Relaxed crystal structures

Tl2MgS2 (P-3m1), relaxed in r2SCAN:
{"group": "P-3m1", "cell": {"a": 3.844, "c": 10.038}, "sites": [["Mg", "1a", 0, 0, 0], ["Tl", "2d", "1/3", "2/3", 0.3272], ["S", "2d", "1/3", "2/3", 0.8578]]}

Mg2ZnN2 (P-3m1), relaxed in r2SCAN:
{"group": "P-3m1", "cell": {"a": 3.449, "c": 5.456}, "sites": [["Zn", "1a", 0, 0, 0], ["Mg", "2d", "1/3", "2/3", 0.3318], ["N", "2d", "1/3", "2/3", 0.7539]]}

Ag2MgSe2 (P-3m1), relaxed in r2SCAN:
{"group": "P-3m1", "cell": {"a": 4.153, "c": 7.058}, "sites": [["Mg", "1a", 0, 0, 0], ["Ag", "2d", "1/3", "2/3", 0.3973], ["Se", "2d", "1/3", "2/3", 0.7961]]}

Tl2MgSe2 (P-3m1), relaxed in r2SCAN:
{"group": "P-3m1", "cell": {"a": 4.032, "c": 10.045}, "sites": [["Mg", "1a", 0, 0, 0], ["Tl", "2d", "1/3", "2/3", 0.3389], ["Se", "2d", "1/3", "2/3", 0.8506]]}
